Relaxed structures: Zr4Bi3

In Zr4Bi3, one Bi atom in 12 was replaced by Cd, Sn or Sb. All runs used one cell of 28 atoms, in which the atoms and the lattice relaxed.

Zr4Bi3 (I-43d), relaxed in r2SCAN+SOC:
{"group": "I-43d", "cell": {"a": 8.815}, "sites": [["Bi", "12a", 0, 0.25, 0.375], ["Zr", "16c", 0.0801, 0.0801, 0.0801]]}

Zr4Bi3 (I-43d), relaxed in HSE06:
{"group": "I-43d", "cell": {"a": 8.773}, "sites": [["Bi", "12a", 0, 0.25, 0.375], ["Zr", "16c", 0.0793, 0.0793, 0.0793]]}

Cd substituting for Bi in Zr4Bi3 (I-43d), 1 in 12, relaxed in r2SCAN:
{"group": "P-4", "cell": {"a": 8.796, "c": 8.819}, "sites": [["Bi", "1a", 0, 0, 0], ["Bi", "2g", 0, 0.5, 0.2523], ["Bi", "4h", 0.1244, 0.2533, 0.6242], ["Bi", "4h", 0.2506, 0.6254, 0.8741], ["Cd", "1d", 0.5, 0.5, 0.5], ["Zr", "4h", 0.0781, 0.1692, 0.2951], ["Zr", "4h", 0.0788, 0.3302, 0.9552], ["Zr", "4h", 0.1759, 0.5812, 0.5445], ["Zr", "4h", 0.3294, 0.5789, 0.2025]]}

Cd substituting for Bi in Zr4Bi3 (I-43d), 1 in 12, relaxed in PBEsol:
{"group": "P-4", "cell": {"a": 8.703, "c": 8.722}, "sites": [["Bi", "1a", 0, 0, 0], ["Bi", "2g", 0, 0.5, 0.2522], ["Bi", "4h", 0.1246, 0.253, 0.624], ["Bi", "4h", 0.2508, 0.6255, 0.8742], ["Cd", "1d", 0.5, 0.5, 0.5], ["Zr", "4h", 0.0774, 0.1699, 0.2959], ["Zr", "4h", 0.0779, 0.3295, 0.9541], ["Zr", "4h", 0.1762, 0.5799, 0.5453], ["Zr", "4h", 0.3287, 0.5784, 0.2025]]}

Cd substituting for Bi in Zr4Bi3 (I-43d), 1 in 12, relaxed in HSE06:
{"group": "P-4", "cell": {"a": 8.747, "c": 8.771}, "sites": [["Bi", "1a", 0, 0, 0], ["Bi", "2g", 0, 0.5, 0.2521], ["Bi", "4h", 0.1246, 0.2533, 0.6241], ["Bi", "4h", 0.2507, 0.6255, 0.8734], ["Cd", "1d", 0.5, 0.5, 0.5], ["Zr", "4h", 0.0774, 0.1695, 0.2959], ["Zr", "4h", 0.0781, 0.3294, 0.9542], ["Zr", "4h", 0.1752, 0.5812, 0.5448], ["Zr", "4h", 0.3281, 0.5789, 0.2004]]}

Sn substituting for Bi in Zr4Bi3 (I-43d), 1 in 12, relaxed in r2SCAN:
{"group": "P-4", "cell": {"a": 8.807, "c": 8.818}, "sites": [["Bi", "1a", 0, 0, 0], ["Bi", "2g", 0, 0.5, 0.252], ["Bi", "4h", 0.1229, 0.2512, 0.624], ["Bi", "4h", 0.2508, 0.6248, 0.8781], ["Sn", "1d", 0.5, 0.5, 0.5], ["Zr", "4h", 0.0789, 0.1709, 0.2936], ["Zr", "4h", 0.0794, 0.3306, 0.9542], ["Zr", "4h", 0.1776, 0.5799, 0.5475], ["Zr", "4h", 0.3305, 0.5778, 0.2103]]}

Sn substituting for Bi in Zr4Bi3 (I-43d), 1 in 12, relaxed in PBEsol:
{"group": "P-4", "cell": {"a": 8.713, "c": 8.722}, "sites": [["Bi", "1a", 0, 0, 0], ["Bi", "2g", 0, 0.5, 0.2518], ["Bi", "4h", 0.1232, 0.2512, 0.624], ["Bi", "4h", 0.2508, 0.6248, 0.8776], ["Sn", "1d", 0.5, 0.5, 0.5], ["Zr", "4h", 0.0781, 0.1714, 0.2948], ["Zr", "4h", 0.0786, 0.3296, 0.9534], ["Zr", "4h", 0.1776, 0.579, 0.5479], ["Zr", "4h", 0.3296, 0.5773, 0.2087]]}

Sn substituting for Bi in Zr4Bi3 (I-43d), 1 in 12, relaxed in HSE06:
{"group": "P-4", "cell": {"a": 8.756, "c": 8.767}, "sites": [["Bi", "1a", 0, 0, 0], ["Bi", "2g", 0, 0.5, 0.2517], ["Bi", "4h", 0.123, 0.251, 0.6234], ["Bi", "4h", 0.251, 0.6248, 0.8783], ["Sn", "1d", 0.5, 0.5, 0.5], ["Zr", "4h", 0.078, 0.1715, 0.2935], ["Zr", "4h", 0.0788, 0.33, 0.9528], ["Zr", "4h", 0.1777, 0.5796, 0.5486], ["Zr", "4h", 0.3295, 0.5772, 0.2097]]}

Sb substituting for Bi in Zr4Bi3 (I-43d), 1 in 12, relaxed in r2SCAN:
{"group": "P-4", "cell": {"a": 8.805, "c": 8.821}, "sites": [["Bi", "1a", 0, 0, 0], ["Bi", "2g", 0, 0.5, 0.2512], ["Bi", "4h", 0.1224, 0.2502, 0.6238], ["Bi", "4h", 0.2514, 0.6241, 0.8799], ["Sb", "1d", 0.5, 0.5, 0.5], ["Zr", "4h", 0.0799, 0.1723, 0.2928], ["Zr", "4h", 0.0801, 0.3304, 0.9538], ["Zr", "4h", 0.1774, 0.5797, 0.5483], ["Zr", "4h", 0.3309, 0.5776, 0.2145]]}

Sb substituting for Bi in Zr4Bi3 (I-43d), 1 in 12, relaxed in PBEsol:
{"group": "P-4", "cell": {"a": 8.71, "c": 8.723}, "sites": [["Bi", "1a", 0, 0, 0], ["Bi", "2g", 0, 0.5, 0.2513], ["Bi", "4h", 0.1227, 0.2502, 0.6238], ["Bi", "4h", 0.2512, 0.6242, 0.8797], ["Sb", "1d", 0.5, 0.5, 0.5], ["Zr", "4h", 0.079, 0.1725, 0.2939], ["Zr", "4h", 0.0792, 0.3295, 0.9529], ["Zr", "4h", 0.1777, 0.5788, 0.549], ["Zr", "4h", 0.3303, 0.577, 0.2127]]}

Sb substituting for Bi in Zr4Bi3 (I-43d), 1 in 12, relaxed in r2SCAN+SOC:
{"group": "P-4", "cell": {"a": 8.795, "c": 8.812}, "sites": [["Bi", "1a", 0, 0, 0], ["Bi", "2g", 0, 0.5, 0.2513], ["Bi", "4h", 0.1222, 0.2499, 0.6237], ["Bi", "4h", 0.2516, 0.6241, 0.8801], ["Sb", "1d", 0.5, 0.5, 0.5], ["Zr", "4h", 0.08, 0.3306, 0.9536], ["Zr", "4h", 0.0802, 0.1723, 0.2922], ["Zr", "4h", 0.1773, 0.5797, 0.5485], ["Zr", "4h", 0.3311, 0.5778, 0.2148]]}

Sb substituting for Bi in Zr4Bi3 (I-43d), 1 in 12, relaxed in HSE06:
{"group": "P-4", "cell": {"a": 8.752, "c": 8.772}, "sites": [["Bi", "1a", 0, 0, 0], ["Bi", "2g", 0, 0.5, 0.2509], ["Bi", "4h", 0.1222, 0.2498, 0.6225], ["Bi", "4h", 0.2521, 0.6238, 0.8814], ["Sb", "1d", 0.5, 0.5, 0.5], ["Zr", "4h", 0.079, 0.1735, 0.2918], ["Zr", "4h", 0.0795, 0.3297, 0.9515], ["Zr", "4h", 0.1781, 0.5794, 0.5507], ["Zr", "4h", 0.3298, 0.5766, 0.2161]]}
